Relaxed structures: amorphous Fe80B10C5Co5

A learned potential made each cell by melting and quenching, and DFT then relaxed it at 0 K.

A cell of the glass, with its volume free (B11C5Co5Fe83), relaxed in r2SCAN:
104
Lattice="10.43 0 0 0 10.43 0 0 0 10.43" pbc="T T T"
Fe 2.598 0.976 0.025
Fe 4.081 3.108 0.071
Fe 8.273 0.618 0.435
Fe 4.998 0.753 0.361
Fe 6.878 2.552 0.511
C 1.575 5.551 0.626
Fe 9.649 2.865 0.688
Fe 1.701 3.502 0.81
Fe 10.041 5.412 0.848
Fe 3.476 5.817 1.039
Fe 5.402 7.36 1.197
C 5.523 9.493 1.244
Fe 10.321 9.923 1.154
Fe 5.843 4.588 1.344
Fe 3.588 9.086 1.307
Fe 7.762 6.295 1.381
Fe 1.304 7.476 1.372
Fe 7.334 8.809 1.471
B 5.185 2.426 1.662
B 1.933 10.121 1.754
Fe 8.13 3.955 2.003
Fe 0.887 1.419 2.152
Fe 3.399 1.582 2.202
Fe 6.458 0.568 2.294
B 8.582 10.146 2.398
Fe 9.384 8.158 2.545
Fe 8.633 1.755 2.679
Fe 3.811 4.083 2.716
Fe 1.514 5.326 2.817
B 2.016 3.095 2.922
Fe 10.354 3.497 3.045
Fe 3.289 7.194 3.063
Fe 9.224 5.68 3.249
Fe 5.321 5.918 3.195
Fe 5.199 8.813 3.201
B 7.124 5.054 3.301
Fe 6.102 2.878 3.373
B 0.402 6.959 3.441
Fe 1.329 8.79 3.421
Fe 7.232 7.266 3.476
Fe 10.106 0.145 3.951
Fe 2.626 0.165 4.015
B 1.417 1.924 4.107
Fe 7.515 9.503 4.097
Fe 5.237 0.48 4.43
Fe 3.689 2.434 4.549
Fe 8.081 3.535 4.62
Co 7.622 1.222 4.696
Fe 1.662 3.89 4.902
Fe 3.376 5.452 4.901
Co 9.495 7.752 4.935
Fe 3.45 8.566 5.149
Fe 1.542 7.033 5.171
Fe 10.051 2.328 5.265
Fe 5.506 4.444 5.311
Fe 7.596 5.716 5.261
Fe 5.237 6.932 5.328
Fe 10.205 5.27 5.376
B 5.517 9.074 5.366
Fe 7.313 8.005 5.918
Fe 1.161 9.644 5.926
Fe 5.676 2.174 6.113
Fe 1.972 1.707 6.151
C 3.211 6.845 6.227
Fe 9.098 10.025 6.208
C 7.127 3.928 6.361
Fe 3.928 0.063 6.461
Fe 3.485 3.656 6.703
B 8.743 6.542 6.714
Fe 7.962 1.975 6.827
B 0.643 3.504 6.823
Fe 6.568 10.215 6.831
Fe 0.11 7.47 7.079
Fe 8.903 4.232 7.203
Fe 1.595 5.394 7.151
Co 5.214 8.262 7.375
Fe 10.339 1.594 7.512
Fe 4.221 5.82 7.483
Co 6.857 5.907 7.531
Fe 2.48 8.141 7.578
Fe 8.175 8.271 8.04
Fe 2.041 0.283 8.117
Fe 6.188 3.573 8.108
Fe 4.117 1.752 8.29
Fe 0.097 9.396 8.399
Fe 8.474 0.14 8.554
Fe 2.038 2.783 8.613
B 4.152 3.865 8.593
C 5.462 6.797 8.605
Fe 9.269 6.156 8.739
Fe 6.376 1.25 8.804
Fe 4.122 9.816 8.934
Fe 0.105 4.071 9.039
Fe 8.538 2.508 9.069
Fe 2.672 5.052 9.333
Fe 1.086 6.82 9.409
Fe 3.865 7.494 9.589
Co 5.25 5.208 9.657
Fe 6.948 7.078 9.737
Fe 6.485 9.371 9.694
Fe 0.262 1.139 9.81
Fe 7.841 4.653 9.901
Fe 1.814 9.098 10.066
Fe 9.378 8.087 10.3

A cell of the glass, with its volume free (B9C5Co5Fe78), relaxed in r2SCAN:
97
Lattice="10.2075 0 0 0 10.2075 0 0 0 10.2075" pbc="T T T"
Fe 2.002 1.481 0.064
Co 4.78 2.328 0.141
Fe 9.69 5.961 0.124
C 8.461 7.44 0.226
Fe 1.143 7.866 0.24
Fe 7.05 6.001 0.449
Fe 9.127 9.329 0.404
B 4.104 0.476 0.582
Fe 1.92 5.385 0.595
C 0.798 9.83 0.639
Fe 4.681 5.037 0.699
Fe 0.41 3.425 0.854
Fe 3.252 7.202 1.338
Fe 6.912 8.379 1.262
B 8.616 2.543 1.37
Fe 2.881 3.273 1.446
Fe 6.342 0.589 1.561
Fe 6.602 3.375 1.574
Fe 2.446 9.994 1.572
Fe 9.975 0.967 1.69
B 0.244 5.521 1.943
B 5.274 6.943 1.934
C 4.703 3.433 1.964
Fe 4.656 9.055 1.999
Fe 8.63 4.656 2.116
Fe 9.066 7.159 2.226
Fe 4.262 1.442 2.483
Fe 0.65 9.01 2.753
Co 1.628 1.781 2.874
Fe 3.779 5.188 2.868
Fe 6.43 5.559 2.873
B 2.707 8.5 2.872
Fe 8.349 9.595 2.903
Fe 1.452 4.266 3.025
Fe 1.519 6.751 2.97
Fe 7.691 1.638 3.312
Fe 9.708 2.907 3.275
Fe 6.67 7.855 3.575
Fe 5.53 3.053 3.83
Fe 4.073 7.422 3.958
Fe 2.83 10.204 3.984
Fe 5.728 10.111 4.137
Fe 9.923 5.509 4.213
Fe 10.155 0.652 4.317
Fe 3.179 2.922 4.261
Fe 7.67 3.953 4.289
Fe 9.456 8.054 4.559
B 1.152 9.334 4.92
B 8.84 2.184 5.032
Fe 2.502 5.22 4.986
Fe 5.239 5.38 5.015
Fe 0.915 3.046 5.325
Fe 7.726 6.194 5.303
Co 1.618 7.429 5.29
Fe 8.01 10.092 5.305
Fe 4.36 1.246 5.588
Fe 5.736 7.975 5.735
B 4.958 3.233 5.846
Fe 6.904 1.99 5.875
Fe 3.533 9.214 5.981
Fe 1.735 0.741 6.236
Fe 9.168 4.062 6.203
Fe 3.647 6.79 6.46
Fe 6.668 4.301 6.616
Fe 10.127 9.206 6.604
Fe 2.987 2.919 6.675
Fe 10.05 6.47 6.66
Fe 9.649 1.463 6.801
Fe 7.929 8.05 6.805
Fe 5.954 10.079 6.884
Co 4.33 4.699 7.222
Fe 1.847 5.13 7.356
Fe 5.94 6.419 7.677
Fe 5.244 2.372 7.831
Fe 1.849 8.038 7.789
C 6.808 1.299 7.887
Fe 8.029 2.876 7.962
Fe 4.574 8.421 7.962
Fe 3.351 0.751 8.145
Fe 1.201 2.452 8.113
Co 8.135 5.667 8.079
Fe 8.255 0.014 8.22
Fe 10.163 4.446 8.581
Fe 9.602 7.808 8.656
Fe 0.759 10.102 8.758
B 1.027 6.339 8.93
Fe 3.27 6.392 8.996
Fe 3.182 3.656 9.132
Fe 6.052 4.275 9.106
Fe 7.161 8.175 9.065
Fe 5.546 10.188 9.379
Fe 9.587 1.793 9.589
Fe 3.185 9.073 9.76
Fe 7.143 1.787 9.885
Fe 8.325 3.955 10.05
Fe 5.103 7.461 10.097
C 7.3 9.922 10.192

A cell of the glass, with its volume free (B11C5Co5Fe82), relaxed in r2SCAN:
103
Lattice="10.3817 0 0 0 10.3817 0 0 0 10.3817" pbc="T T T"
Fe 7.436 8.699 0.078
Fe 2.668 3.969 0.19
Fe 4.355 2.191 0.289
Fe 9.596 9.324 0.328
Fe 5.822 0.255 0.523
Fe 2.848 7.71 0.478
Fe 1.965 1.638 0.812
C 7.631 1.638 0.817
Fe 0.38 5.2 0.752
Fe 9.696 1.245 0.918
Fe 6.746 6.466 0.879
Fe 5.294 4.428 1.011
Fe 1.46 9.776 1.046
Fe 8.656 3.381 1.305
Fe 0.47 7.513 1.398
C 3.636 0.814 1.535
B 6.223 8.585 1.773
Fe 4.13 9.32 1.848
Fe 7.711 0.001 1.943
Fe 2.697 5.628 1.969
Fe 6.37 2.402 2.074
Fe 0.889 3.251 2.095
Fe 8.85 5.712 2.105
Fe 8.419 8.103 2.347
B 0.658 1.161 2.396
Fe 4.689 7.101 2.42
Fe 3.608 2.795 2.502
Co 2.25 8.109 2.773
Fe 10.275 9.6 2.912
Fe 2.386 0.302 3.07
Fe 4.993 0.739 3.146
Fe 9.138 1.8 3.222
Fe 4.854 4.852 3.406
Fe 7.494 3.965 3.459
Fe 6.906 6.509 3.527
Fe 0.557 6.405 3.567
Fe 9.932 4.124 3.779
Fe 2.327 4.158 3.945
Fe 6.352 8.944 3.949
B 8.339 9.906 3.86
Co 7.103 1.076 4.158
Fe 1.041 2.072 4.287
Fe 3.847 9.184 4.425
Fe 2.901 6.52 4.473
Fe 5.432 2.787 4.611
Fe 3.322 1.535 4.858
Fe 8.846 5.96 4.942
Fe 9.145 8.317 4.884
Fe 1.368 8.583 4.885
B 1.699 0.171 5.122
Fe 9.881 0.394 5.077
Fe 5.066 6.788 5.081
C 8.49 4.099 5.286
Fe 6.552 4.8 5.428
C 0.13 7.062 5.504
Fe 1.106 5.224 5.706
B 2.105 3.211 5.784
Co 3.964 4.474 5.803
Fe 7.768 2.392 5.89
Fe 5.565 0.772 6.102
B 3.148 8.016 6.079
Fe 7.681 9.909 6.056
Fe 10.132 3.283 6.172
Fe 7.181 7.341 6.291
Fe 5.153 8.652 6.48
Fe 3.254 10.177 6.647
Fe 1.449 1.45 6.749
Fe 3.858 2.442 6.916
Fe 0.484 9.512 6.946
Fe 1.447 7.158 7.014
Fe 8.203 4.899 7.193
Fe 9.456 7.105 7.246
Fe 9.306 1.037 7.281
Fe 3.565 6.264 7.253
Fe 6.181 3.186 7.448
Fe 5.739 5.614 7.433
B 7.148 1.238 7.676
Fe 1.995 3.985 7.704
B 0.325 2.597 8.056
B 5.229 7.543 8.251
Co 8.801 9.112 8.291
Fe 6.413 9.468 8.267
B 2.02 10.229 8.284
Fe 10.257 4.896 8.4
Fe 3.334 8.402 8.369
Fe 5.076 1.15 8.579
Fe 8.642 2.82 8.586
C 0.388 6.749 8.642
Fe 4.344 3.908 8.808
Co 7.101 6.933 8.832
Fe 2.527 1.93 8.884
Fe 0.351 0.663 9.189
Fe 1.025 8.51 9.22
Fe 2.06 6.004 9.32
B 6.188 4.881 9.417
Fe 7.987 0.605 9.573
Fe 4.526 6.148 9.746
Fe 6.602 2.768 9.875
Fe 8.205 4.873 9.925
Fe 0.355 3.152 9.995
Fe 9.315 7.005 9.955
Fe 3.316 10.248 9.951
Fe 5.137 8.34 10.242

A cell of the glass, with its volume free (B9C5Co5Fe78), relaxed in r2SCAN:
97
Lattice="10.2103 0 0 0 10.2103 0 0 0 10.2103" pbc="T T T"
Fe 6.713 0.511 0.026
Fe 7.256 8.248 0.049
B 0.445 2.457 0.277
Fe 4.887 3.901 0.318
Fe 9.223 4.525 0.305
Fe 4.898 7.274 0.341
Fe 2.241 8.215 0.289
Fe 9.705 8.212 0.406
Fe 2.977 5.669 0.57
Fe 0.607 0.139 0.832
B 8.369 6.523 0.806
B 4.123 9.255 0.81
Fe 7.158 3.193 1.165
Fe 4.64 1.457 1.323
Fe 1.149 4.084 1.393
Fe 0.259 6.278 1.515
B 6.712 6.893 1.502
Fe 1.986 1.848 1.828
Fe 5.962 9.103 1.862
Fe 9.501 2.227 2.054
Fe 8.774 9.955 2.06
Fe 3.404 3.728 2.166
Fe 5.053 5.552 2.286
Co 3.73 7.683 2.34
Fe 2.928 9.905 2.321
Fe 7.654 5.208 2.374
Fe 0.856 8.444 2.443
Fe 6.974 1.191 2.501
Fe 8.583 7.603 2.643
Fe 5.579 3.259 3.016
Fe 2.27 5.851 3.163
Fe 9.951 4.665 3.258
Fe 0.831 0.592 3.46
Fe 6.388 7.23 3.491
Fe 3.731 1.698 3.757
Fe 7.954 3.285 3.755
Co 1.67 3.282 3.896
B 10.044 2.575 3.976
Fe 4.817 9.26 4.108
Fe 7.272 9.45 4.133
Fe 2.414 8.474 4.302
Fe 0.305 6.906 4.437
Fe 8.701 1.189 4.543
Fe 4.322 6.731 4.468
Fe 3.8 4.233 4.626
C 8.201 7.731 4.607
Fe 9.749 9.155 4.581
Fe 6.182 4.962 4.71
Fe 6.087 1.508 4.768
Fe 8.395 5.798 4.81
B 1.023 5.032 4.93
C 1.255 9.899 5.26
C 2.845 2.466 5.435
Fe 3.108 0.31 5.729
Fe 0.98 1.697 5.653
Fe 9.634 3.677 5.696
Fe 6.478 7.512 5.833
Fe 2.468 6.177 5.882
Fe 7.172 3.231 6.144
Fe 5.583 9.991 6.255
Fe 4.6 2.617 6.449
Fe 1.889 3.877 6.418
Fe 1.439 8.204 6.385
Co 7.967 10.162 6.365
Fe 4.118 8.131 6.495
Fe 4.743 5.518 6.635
Fe 8.952 7.852 6.595
Fe 0.111 5.768 6.876
Fe 0.162 10.058 6.912
Fe 7.573 5.535 7.108
Fe 9.091 1.826 7.304
B 4.323 0.662 7.537
Fe 2.558 1.87 7.601
C 1.628 6.603 7.632
Fe 6.594 1.391 7.894
Fe 7.002 8.877 7.99
Fe 2.626 9.604 8.096
Fe 5.766 4.017 8.224
Fe 3.247 4.411 8.311
Fe 5.859 6.945 8.27
Fe 0.457 3.431 8.459
Fe 8.085 3.683 8.521
C 9.531 5.029 8.54
Fe 3.244 7.052 8.498
Fe 0.608 8.153 8.57
Fe 0.747 1.075 8.892
Fe 8.685 6.771 8.884
Fe 8.931 9.832 8.952
Fe 4.536 1.988 9.057
Fe 4.909 9.406 9.103
B 4.669 5.598 9.271
Fe 0.995 5.813 9.34
B 6.482 2.551 9.604
Fe 8.718 1.87 9.953
Fe 2.532 2.961 10.006
Co 2.858 0.444 10.128
Co 6.747 5.543 10.062
